Relaxed structures from a DFT study of an adlayer of CH3 on Si/Ti-terminated C54-TiSi2(131) (axes a < b < c)

They can include metastable forms and reference structures, such as a clean host or a free molecule. Learned potentials proposed many of the starting structures, and made any amorphous part.

A slab (C13H39Si48Ti24), relaxed in rev-vdW-DF2 with the first 36 atoms held:
124
Lattice="11.2998 0 0 -0.3276 9.7828 0 0 0 25" pbc="T T F"
Ti 2.534 0.134 6.02
Si -0.004 1.211 6
Si 8.731 2.317 6.04
Ti 6.192 3.394 6.02
Si 3.653 4.472 6
Si 1.088 5.578 6.04
Ti 9.849 6.655 6.02
Si 7.311 7.733 6
Si 4.746 8.839 6.04
Si 6.667 0.95 6.575
Si 4.103 2.057 6.615
Ti 1.564 3.134 6.596
Si 10.325 4.211 6.575
Si 7.76 5.317 6.615
Ti 5.221 6.395 6.596
Si 2.682 7.472 6.575
Si 0.117 8.578 6.615
Ti 8.879 9.656 6.596
Si 4.083 0.167 8.302
Si 1.518 1.274 8.342
Ti 10.279 2.351 8.322
Si 7.74 3.428 8.302
Si 5.175 4.535 8.342
Ti 2.636 5.612 8.322
Si 0.098 6.689 8.302
Si 8.832 7.796 8.342
Ti 6.294 8.873 8.322
Si 8.189 1.013 8.918
Ti 5.651 2.09 8.898
Si 3.112 3.168 8.878
Si 0.547 4.274 8.918
Ti 9.308 5.351 8.898
Si 6.769 6.428 8.878
Si 4.204 7.535 8.918
Ti 1.666 8.612 8.898
Si 10.427 9.69 8.878
Si 5.608 0.245 10.639
Ti 3.051 1.295 10.552
Si 0.453 2.337 10.562
Ti 6.724 4.572 10.64
Si 4.187 5.665 10.63
Si 1.653 6.752 10.6
Si 9.251 3.494 10.687
Ti 10.362 7.82 10.677
Si 7.87 8.929 10.678
Ti 2.061 4.296 11.123
Si 7.191 2.166 11.195
Si 10.847 5.389 11.177
Si 3.221 8.673 11.175
Si 4.562 3.329 11.291
Si 8.262 6.499 11.312
Si 0.61 9.74 11.311
Ti 5.737 7.606 11.423
Ti 9.71 1.056 11.596
Si 1.964 2.323 12.616
Si 4.561 1.311 12.676
Ti 10.88 3.555 12.835
Ti 7.116 0.359 12.876
Si 8.261 4.585 12.946
Si 5.598 5.584 12.902
Ti 3.212 6.866 12.883
Si 0.656 7.677 12.884
Si 1.37 5.306 13.369
Ti 2.172 9.69 13.432
Si 0.191 1.137 13.642
Ti 6.139 3.243 13.61
Ti 9.835 6.466 13.624
Si 7.255 7.478 13.607
Si 4.764 8.936 13.651
Si 8.641 2.308 13.772
Si 9.024 9.123 13.751
H 2.794 2.837 14.684
Si 3.87 5.126 14.661
H 2.909 7.317 14.74
C 3.367 8.347 14.688
H 4.47 2.541 14.757
C 0.542 8.053 14.82
H 6.861 0.826 14.925
H 11.086 3.817 14.948
C 0.69 4.472 14.984
C 6.004 0.132 15.116
C 3.713 3.276 15.091
H 10.889 8.352 15.248
H 1.283 8.789 15.178
H 0.903 7.143 15.319
H 2.115 0.852 15.414
C 1.025 1.132 15.425
C 6.615 7.056 15.378
H 5.539 7.24 15.448
H 5.2 0.778 15.497
H 1.463 3.873 15.474
C 9.2 2.405 15.625
H 6.785 5.995 15.572
C 6.516 3.627 15.744
H 0.408 5.268 15.678
C 8.999 9.244 15.711
H 10.188 1.995 15.831
H 1.032 2.152 15.828
C 9.577 6.055 15.77
H 3.55 8.546 15.752
H 9.205 3.452 15.932
H 5.991 9.24 15.916
H 7.454 4.129 15.995
H 9.677 4.993 16.015
H 8.041 9.653 16.048
H 9.1 8.243 16.135
H 10.105 0.085 16.15
H 0.574 0.473 16.175
H 6.539 2.621 16.206
H 3.697 3.198 16.191
H 8.616 6.351 16.195
H 7.111 7.639 16.163
H 8.479 1.898 16.279
H 5.73 4.173 16.276
H 10.353 6.57 16.365
C 3.773 5.742 16.486
H 3.966 6.802 16.667
H 2.731 5.534 16.793
H 4.424 5.162 17.156
H 3.585 0.924 17.559
H 2.371 9.183 17.89
C 3.517 0.052 18.222
H 4.136 9.281 18.196
H 3.321 0.388 19.246

A slab (C13H39Si48Ti24), relaxed in rev-vdW-DF2 with the first 36 atoms held:
124
Lattice="11.2998 0 0 -0.3276 9.7828 0 0 0 25" pbc="T T F"
Ti 2.534 0.134 6.02
Si -0.004 1.211 6
Si 8.731 2.317 6.04
Ti 6.192 3.394 6.02
Si 3.653 4.472 6
Si 1.088 5.578 6.04
Ti 9.849 6.655 6.02
Si 7.311 7.733 6
Si 4.746 8.839 6.04
Si 6.667 0.95 6.575
Si 4.103 2.057 6.615
Ti 1.564 3.134 6.596
Si 10.325 4.211 6.575
Si 7.76 5.317 6.615
Ti 5.221 6.395 6.596
Si 2.682 7.472 6.575
Si 0.117 8.578 6.615
Ti 8.879 9.656 6.596
Si 4.083 0.167 8.302
Si 1.518 1.274 8.342
Ti 10.279 2.351 8.322
Si 7.74 3.428 8.302
Si 5.175 4.535 8.342
Ti 2.636 5.612 8.322
Si 0.098 6.689 8.302
Si 8.832 7.796 8.342
Ti 6.294 8.873 8.322
Si 8.189 1.013 8.918
Ti 5.651 2.09 8.898
Si 3.112 3.168 8.878
Si 0.547 4.274 8.918
Ti 9.308 5.351 8.898
Si 6.769 6.428 8.878
Si 4.204 7.535 8.918
Ti 1.666 8.612 8.898
Si 10.427 9.69 8.878
Si 5.622 0.221 10.632
Si 0.501 2.404 10.587
Ti 6.699 4.561 10.565
Si 4.181 5.625 10.559
Si 7.816 8.918 10.563
Ti 3.057 1.36 10.708
Si 9.271 3.49 10.652
Si 1.592 6.763 10.666
Ti 10.333 7.857 10.752
Si 7.191 2.156 11.166
Si 10.899 5.367 11.158
Si 8.216 6.51 11.172
Ti 5.734 7.564 11.213
Si 3.282 8.733 11.216
Si 4.628 3.256 11.333
Ti 2.101 4.319 11.301
Si 0.644 9.779 11.266
Ti 9.737 1.003 11.355
Si 8.14 4.634 12.725
Ti 7.169 0.253 12.794
Si 1.816 2.366 12.793
Si 5.66 5.588 12.779
Ti 3.124 6.847 12.768
Si 0.704 7.804 12.754
Si 4.732 1.2 12.952
Ti 10.778 3.801 13.133
Si 9.213 8.841 13.069
Si 8.668 2.308 13.26
Ti 9.861 6.403 13.365
Si 7.056 7.601 13.548
Ti 6.22 3.216 13.604
Ti 2.198 9.769 13.568
Si 11.203 1.131 13.696
Si 3.644 4.606 13.671
Si 1.086 5.799 14.257
H 4.233 6.861 14.393
H 2.732 7.936 14.443
Si 5.125 9.187 14.519
H 7.708 0.33 14.692
C 4.431 2.086 14.675
H 3.391 2.422 14.735
C 7.809 1.459 14.756
H 0.372 3.218 14.815
C 3.823 7.851 14.76
C 9.778 8.319 14.9
H 9.73 3.813 15.022
C 9.648 4.925 15.017
H 5.038 2.965 15.064
H 6.862 1.858 15.159
C 1.002 4.064 15.154
H 8.57 5.024 15.166
H 9.706 7.252 15.228
H 10.774 8.656 15.184
H 1.972 3.574 15.257
C 7.036 7.155 15.438
H 4.561 1.396 15.51
H 9.036 8.802 15.549
C 10.846 1.418 15.618
H 8.485 1.554 15.614
C 3.803 4.813 15.613
H 7.734 6.357 15.692
C 2.285 0.195 15.775
H 10.15 2.237 15.825
H 4.785 5.257 15.795
H 6.041 6.814 15.753
H 3.689 7.679 15.837
H 1.17 7.814 15.843
C 6.686 3.815 15.881
H 10.155 5.254 15.935
H 3.051 5.503 15.989
C 0.989 6.745 15.957
H 10.466 0.525 16.123
H 2.357 1.259 16.053
H 0.486 1.681 16.108
H 7.735 3.582 16.106
H 6.531 4.862 16.145
H 7.3 8.022 16.052
H 3.744 3.899 16.218
H 0.617 4.269 16.163
H 1.011 9.628 16.206
H 2.742 9.459 16.345
H 0.01 6.624 16.44
C 5.403 9.547 16.42
H 6.093 3.228 16.608
H 6.651 0.309 16.665
H 1.725 6.359 16.678
H 4.897 0.314 16.881
H 5.441 8.578 16.937

A slab (C14H42Si48Ti24), relaxed in rev-vdW-DF2 with the first 36 atoms held:
128
Lattice="11.2998 0 0 -0.3276 9.7828 0 0 0 25" pbc="T T F"
Ti 2.534 0.134 6.02
Si -0.004 1.211 6
Si 8.731 2.317 6.04
Ti 6.192 3.394 6.02
Si 3.653 4.472 6
Si 1.088 5.578 6.04
Ti 9.849 6.655 6.02
Si 7.311 7.733 6
Si 4.746 8.839 6.04
Si 6.667 0.95 6.575
Si 4.103 2.057 6.615
Ti 1.564 3.134 6.596
Si 10.325 4.211 6.575
Si 7.76 5.317 6.615
Ti 5.221 6.395 6.596
Si 2.682 7.472 6.575
Si 0.117 8.578 6.615
Ti 8.879 9.656 6.596
Si 4.083 0.167 8.302
Si 1.518 1.274 8.342
Ti 10.279 2.351 8.322
Si 7.74 3.428 8.302
Si 5.175 4.535 8.342
Ti 2.636 5.612 8.322
Si 0.098 6.689 8.302
Si 8.832 7.796 8.342
Ti 6.294 8.873 8.322
Si 8.189 1.013 8.918
Ti 5.651 2.09 8.898
Si 3.112 3.168 8.878
Si 0.547 4.274 8.918
Ti 9.308 5.351 8.898
Si 6.769 6.428 8.878
Si 4.204 7.535 8.918
Ti 1.666 8.612 8.898
Si 10.427 9.69 8.878
Si 0.511 2.385 10.535
Si 7.841 8.836 10.543
Si 5.629 0.148 10.561
Si 9.244 3.485 10.643
Ti 10.373 7.836 10.569
Ti 3.075 1.327 10.672
Ti 6.723 4.605 10.71
Si 4.197 5.676 10.7
Si 1.614 6.767 10.659
Si 10.836 5.421 11.126
Ti 9.729 1.032 11.187
Si 7.238 2.198 11.227
Si 3.219 8.693 11.191
Si 0.623 9.779 11.161
Ti 2.083 4.275 11.3
Si 8.299 6.495 11.326
Si 4.622 3.274 11.381
Ti 5.772 7.531 11.578
Ti 7.185 0.247 12.677
Si 9.366 8.846 12.732
Si 4.743 1.187 12.754
Si 1.75 2.254 12.793
Ti 10.78 3.518 12.753
Si 0.545 7.964 12.781
Ti 3.058 6.979 12.923
Si 8.325 4.507 13.005
Si 0.952 5.578 13.183
Si 10.955 1.13 13.543
Si 3.313 4.516 13.635
Ti 9.906 6.49 13.621
Ti 6.202 3.146 13.673
Si 7.472 7.79 13.727
Si 4.795 8.778 13.716
Si 5.283 5.837 13.795
Ti 2.284 9.738 13.79
H 8.251 0.299 14.267
H 6.707 1.301 14.382
C 4.349 1.906 14.477
Si 9.03 2.678 14.484
H 3.245 1.942 14.64
H 0.049 3.608 14.645
C 7.804 1.268 14.652
H 4.545 2.995 14.668
C 0.078 4.742 14.679
C 8.254 5.396 14.763
H 2.454 6.718 14.816
H 7.236 5.697 15
C 2.264 7.814 15.001
H 10.416 5.084 15.088
H 8.908 6.241 15.175
C 10.828 0.456 15.31
H 4.761 1.388 15.336
H 1.216 7.816 15.307
H -0.23 9.313 15.36
C 2.811 4.167 15.493
H 8.485 4.641 15.514
H 0.737 4.912 15.531
H 9.792 0.216 15.564
H 2.007 3.426 15.566
C 7.725 8.117 15.63
C 4.98 9.093 15.623
H 7.75 1.06 15.726
C 5.119 6.059 15.733
H 8.789 8.331 15.706
H 5.983 0.135 15.858
H 2.862 8.046 15.885
C 2.279 0.606 15.999
C 6.317 3.289 16.02
H 2.504 5.095 15.996
H 4.236 6.647 15.989
H 7.18 8.958 16.043
H 4.004 9.363 16.02
H 11.21 1.151 16.056
H 1.75 1.567 16.089
H 3.635 3.764 16.086
C 10.502 6.978 16.055
H 4.99 5.075 16.168
H 5.978 6.498 16.245
H 0.236 6.662 16.233
H 5.32 8.224 16.173
H 7.548 7.26 16.286
C 9.463 2.916 16.374
H 6.853 4.152 16.433
H 10.414 8.004 16.424
H 3.222 0.768 16.541
H 6.761 2.399 16.49
H 10.516 3.183 16.536
H 5.314 3.326 16.471
H 1.383 9.651 16.583
H 9.883 6.359 16.732
H 9.29 1.957 16.883
H 8.856 3.653 16.915

A slab (C14H42Si48Ti24), relaxed in rev-vdW-DF2 with the first 36 atoms held:
128
Lattice="11.2998 0 0 -0.3276 9.7828 0 0 0 25" pbc="T T F"
Ti 2.534 0.134 6.02
Si -0.004 1.211 6
Si 8.731 2.317 6.04
Ti 6.192 3.394 6.02
Si 3.653 4.472 6
Si 1.088 5.578 6.04
Ti 9.849 6.655 6.02
Si 7.311 7.733 6
Si 4.746 8.839 6.04
Si 6.667 0.95 6.575
Si 4.103 2.057 6.615
Ti 1.564 3.134 6.596
Si 10.325 4.211 6.575
Si 7.76 5.317 6.615
Ti 5.221 6.395 6.596
Si 2.682 7.472 6.575
Si 0.117 8.578 6.615
Ti 8.879 9.656 6.596
Si 4.083 0.167 8.302
Si 1.518 1.274 8.342
Ti 10.279 2.351 8.322
Si 7.74 3.428 8.302
Si 5.175 4.535 8.342
Ti 2.636 5.612 8.322
Si 0.098 6.689 8.302
Si 8.832 7.796 8.342
Ti 6.294 8.873 8.322
Si 8.189 1.013 8.918
Ti 5.651 2.09 8.898
Si 3.112 3.168 8.878
Si 0.547 4.274 8.918
Ti 9.308 5.351 8.898
Si 6.769 6.428 8.878
Si 4.204 7.535 8.918
Ti 1.666 8.612 8.898
Si 10.427 9.69 8.878
Si 5.623 0.206 10.63
Si 0.518 2.376 10.567
Si 9.256 3.449 10.631
Si 1.627 6.761 10.647
Ti 10.367 7.833 10.565
Si 7.824 8.868 10.557
Ti 3.072 1.33 10.674
Ti 6.719 4.578 10.672
Si 4.19 5.704 10.687
Si 10.843 5.419 11.149
Si 0.949 0.009 11.217
Ti 9.723 1.026 11.213
Si 7.254 2.151 11.208
Si 3.209 8.701 11.191
Si 4.595 3.288 11.299
Ti 2.086 4.277 11.291
Si 8.261 6.535 11.307
Ti 5.764 7.576 11.596
Si 8.398 4.585 12.748
Ti 7.201 0.234 12.752
Ti 10.775 3.499 12.788
Si 0.528 7.913 12.762
Si 9.348 8.845 12.763
Si 4.7 1.297 12.94
Si 1.875 2.287 12.866
Ti 3.069 6.974 12.933
Si 0.989 5.544 13.185
Ti 6.189 3.382 13.338
Si 11.04 1.118 13.534
Si 3.438 4.464 13.611
Ti 9.958 6.506 13.633
Si 7.496 7.647 13.705
Si 4.761 8.832 13.726
Ti 2.181 9.674 13.681
Si 5.334 5.908 13.79
H 6.893 1.562 14.319
H 8.308 0.436 14.523
C 7.847 4.293 14.626
C 4.806 2.167 14.745
H 0.157 3.574 14.671
C 0.13 4.708 14.697
Si 9.089 2.856 14.814
C 7.857 1.4 14.857
H 2.52 6.714 14.872
H 3.767 2.228 15.042
C 2.351 7.814 15.023
H 5.206 3.169 15.05
H 6.839 4.133 15.095
H 10.434 5.008 15.066
H 8.167 5.192 15.178
C 10.873 0.486 15.329
H 1.301 7.862 15.331
H 5.286 1.451 15.411
H -0.213 9.331 15.44
C 2.905 4.229 15.488
H 9.827 0.277 15.575
H 2.126 3.469 15.599
H 0.748 4.928 15.57
C 7.71 7.828 15.618
C 4.982 9.047 15.63
C 2.36 0.725 15.828
C 5.35 5.856 15.761
H 8.484 8.58 15.782
H 7.536 1.228 15.896
H 1.796 1.664 15.921
H 2.547 5.175 15.916
C 10.408 6.948 15.851
H 2.959 8.074 15.892
H 5.866 9.622 15.909
H 4.103 9.58 15.984
H 11.254 1.197 16.063
H 3.729 3.908 16.128
H 5.378 4.818 16.113
H 0.158 6.746 16.106
H 8.068 6.91 16.089
H 4.432 6.291 16.176
H 6.207 6.344 16.22
H 5.004 8.092 16.155
H 6.823 8.141 16.152
H 3.307 0.925 16.348
H 10.172 7.933 16.258
H 9.837 6.226 16.47
H 1.512 9.772 16.46
C 9.627 3.015 16.662
H 10.707 3.144 16.824
H 9.124 3.886 17.113
H 9.318 2.123 17.228
H 6.485 3.045 17.53
H 4.829 2.5 17.967
H 6.212 1.377 18.135
C 5.895 2.424 18.217
H 6.057 2.774 19.243

A slab (C14H42Si48Ti24), relaxed in rev-vdW-DF2 with the first 36 atoms held:
128
Lattice="11.2998 0 0 -0.3276 9.7828 0 0 0 25" pbc="T T F"
Ti 2.534 0.134 6.02
Si -0.004 1.211 6
Si 8.731 2.317 6.04
Ti 6.192 3.394 6.02
Si 3.653 4.472 6
Si 1.088 5.578 6.04
Ti 9.849 6.655 6.02
Si 7.311 7.733 6
Si 4.746 8.839 6.04
Si 6.667 0.95 6.575
Si 4.103 2.057 6.615
Ti 1.564 3.134 6.596
Si 10.325 4.211 6.575
Si 7.76 5.317 6.615
Ti 5.221 6.395 6.596
Si 2.682 7.472 6.575
Si 0.117 8.578 6.615
Ti 8.879 9.656 6.596
Si 4.083 0.167 8.302
Si 1.518 1.274 8.342
Ti 10.279 2.351 8.322
Si 7.74 3.428 8.302
Si 5.175 4.535 8.342
Ti 2.636 5.612 8.322
Si 0.098 6.689 8.302
Si 8.832 7.796 8.342
Ti 6.294 8.873 8.322
Si 8.189 1.013 8.918
Ti 5.651 2.09 8.898
Si 3.112 3.168 8.878
Si 0.547 4.274 8.918
Ti 9.308 5.351 8.898
Si 6.769 6.428 8.878
Si 4.204 7.535 8.918
Ti 1.666 8.612 8.898
Si 10.427 9.69 8.878
Si 5.623 0.206 10.63
Si 0.518 2.376 10.567
Si 9.256 3.449 10.631
Si 1.627 6.761 10.647
Ti 10.367 7.833 10.565
Si 7.824 8.868 10.557
Ti 3.072 1.33 10.674
Ti 6.719 4.577 10.672
Si 4.19 5.704 10.687
Si 10.843 5.419 11.149
Si 0.949 0.009 11.217
Ti 9.723 1.026 11.213
Si 7.254 2.151 11.208
Si 3.209 8.701 11.191
Si 4.595 3.288 11.299
Ti 2.086 4.277 11.291
Si 8.261 6.535 11.307
Ti 5.764 7.576 11.596
Si 8.398 4.585 12.747
Ti 7.201 0.234 12.752
Ti 10.775 3.499 12.788
Si 0.528 7.913 12.762
Si 9.348 8.845 12.763
Si 4.701 1.297 12.94
Si 1.875 2.287 12.866
Ti 3.069 6.974 12.933
Si 0.989 5.544 13.185
Ti 6.188 3.382 13.338
Si 11.04 1.118 13.534
Si 3.438 4.465 13.611
Ti 9.958 6.506 13.633
Si 7.497 7.647 13.705
Si 4.761 8.832 13.726
Ti 2.182 9.675 13.681
Si 5.334 5.908 13.791
H 6.893 1.562 14.319
H 8.309 0.437 14.522
C 7.847 4.294 14.626
C 4.807 2.168 14.744
H 0.157 3.574 14.671
C 0.13 4.708 14.697
Si 9.089 2.856 14.814
C 7.858 1.4 14.856
H 2.52 6.714 14.873
H 3.767 2.228 15.041
C 2.352 7.814 15.023
H 5.206 3.169 15.05
H 6.839 4.134 15.095
H 10.434 5.008 15.066
H 8.167 5.192 15.177
C 10.873 0.486 15.329
H 1.301 7.862 15.331
H 5.287 1.451 15.41
H -0.212 9.331 15.44
C 2.906 4.229 15.488
H 9.827 0.277 15.575
H 2.126 3.469 15.599
H 0.748 4.928 15.569
C 7.71 7.829 15.618
C 4.982 9.047 15.63
C 2.36 0.726 15.828
C 5.35 5.856 15.761
H 8.484 8.58 15.782
H 7.537 1.228 15.896
H 1.796 1.665 15.921
H 2.547 5.175 15.916
C 10.408 6.948 15.851
H 2.959 8.074 15.892
H 5.866 9.622 15.91
H 4.103 9.58 15.985
H 11.254 1.197 16.063
H 3.73 3.908 16.128
H 5.379 4.818 16.114
H 0.158 6.745 16.106
H 8.068 6.911 16.089
H 4.433 6.291 16.177
H 6.207 6.345 16.22
H 5.005 8.092 16.155
H 6.823 8.142 16.152
H 3.307 0.926 16.348
H 10.172 7.933 16.258
H 9.837 6.226 16.471
H 1.512 9.773 16.46
C 9.627 3.015 16.662
H 10.706 3.146 16.824
H 9.122 3.885 17.113
H 9.319 2.122 17.228
H 6.5 3.055 17.534
H 4.855 2.455 17.942
H 6.274 1.388 18.162
C 5.916 2.424 18.218
H 6.04 2.797 19.241

A slab (C14H42Si48Ti24), relaxed in rev-vdW-DF2 with the first 36 atoms held:
128
Lattice="11.2998 0 0 -0.3276 9.7828 0 0 0 25" pbc="T T F"
Ti 2.534 0.134 6.02
Si -0.004 1.211 6
Si 8.731 2.317 6.04
Ti 6.192 3.394 6.02
Si 3.653 4.472 6
Si 1.088 5.578 6.04
Ti 9.849 6.655 6.02
Si 7.311 7.733 6
Si 4.746 8.839 6.04
Si 6.667 0.95 6.575
Si 4.103 2.057 6.615
Ti 1.564 3.134 6.596
Si 10.325 4.211 6.575
Si 7.76 5.317 6.615
Ti 5.221 6.395 6.596
Si 2.682 7.472 6.575
Si 0.117 8.578 6.615
Ti 8.879 9.656 6.596
Si 4.083 0.167 8.302
Si 1.518 1.274 8.342
Ti 10.279 2.351 8.322
Si 7.74 3.428 8.302
Si 5.175 4.535 8.342
Ti 2.636 5.612 8.322
Si 0.098 6.689 8.302
Si 8.832 7.796 8.342
Ti 6.294 8.873 8.322
Si 8.189 1.013 8.918
Ti 5.651 2.09 8.898
Si 3.112 3.168 8.878
Si 0.547 4.274 8.918
Ti 9.308 5.351 8.898
Si 6.769 6.428 8.878
Si 4.204 7.535 8.918
Ti 1.666 8.612 8.898
Si 10.427 9.69 8.878
Si 5.617 0.205 10.628
Si 0.52 2.374 10.567
Si 9.261 3.449 10.635
Si 1.623 6.76 10.643
Ti 10.367 7.834 10.569
Si 7.819 8.867 10.555
Ti 3.072 1.329 10.669
Ti 6.715 4.58 10.685
Si 4.188 5.699 10.679
Si 0.947 0.011 11.229
Ti 9.722 1.025 11.208
Si 7.256 2.143 11.196
Si 10.849 5.42 11.15
Si 3.2 8.702 11.196
Si 4.596 3.282 11.304
Ti 2.086 4.275 11.294
Si 8.267 6.532 11.294
Ti 5.761 7.581 11.611
Si 8.404 4.582 12.737
Ti 7.186 0.231 12.751
Ti 10.792 3.502 12.789
Si 0.531 7.926 12.783
Si 9.322 8.839 12.751
Si 4.689 1.294 12.939
Si 1.89 2.287 12.873
Ti 3.08 6.967 12.922
Si 0.999 5.558 13.192
Ti 6.217 3.345 13.338
Si 11.037 1.123 13.51
Si 3.414 4.484 13.622
Ti 9.949 6.501 13.621
Si 7.494 7.648 13.734
Si 4.731 8.838 13.728
Ti 2.169 9.7 13.705
Si 5.373 5.85 13.755
H 6.886 1.547 14.337
H 8.297 0.414 14.509
C 7.892 4.257 14.619
C 4.793 2.167 14.738
H 0.155 3.607 14.682
C 0.121 4.741 14.704
Si 9.116 2.814 14.82
C 7.858 1.377 14.861
H 3.753 2.267 15.021
H 5.221 3.155 15.044
C 2.384 7.579 14.988
H 6.888 4.091 15.092
H 10.42 5.035 15.068
H 8.213 5.161 15.164
C 10.893 0.411 15.276
H 1.509 6.988 15.266
H 5.24 1.437 15.413
H 2.14 8.577 15.431
H -0.139 9.283 15.373
H 9.858 0.116 15.473
C 2.904 4.271 15.497
H 2.107 3.534 15.628
H 0.733 4.966 15.582
H 3.214 7.252 15.623
C 7.613 7.888 15.649
C 5.445 5.771 15.728
C 4.841 9.021 15.652
C 10.307 6.977 15.835
C 2.314 0.827 15.876
H 7.544 1.188 15.901
H 1.724 1.753 15.883
H 2.577 5.24 15.894
H 8.306 8.707 15.855
H 11.199 1.117 16.047
H 3.913 9.478 15.993
H 5.674 9.646 15.985
H 3.724 3.936 16.134
H 5.402 4.727 16.061
H 0.065 6.857 16.109
H 8.03 7.006 16.137
H 6.676 8.12 16.134
H 6.356 6.177 16.161
H 4.587 6.256 16.208
H 10.007 7.952 16.213
H 4.916 8.057 16.156
H 3.258 1.082 16.374
H 9.779 6.23 16.465
H 1.8 0.145 16.574
C 9.662 2.957 16.665
H 10.741 3.097 16.82
H 9.153 3.818 17.128
H 9.366 2.057 17.224
H 6.55 3.01 17.526
H 4.899 2.446 17.958
H 6.303 1.358 18.184
C 5.962 2.401 18.225
H 6.101 2.788 19.241
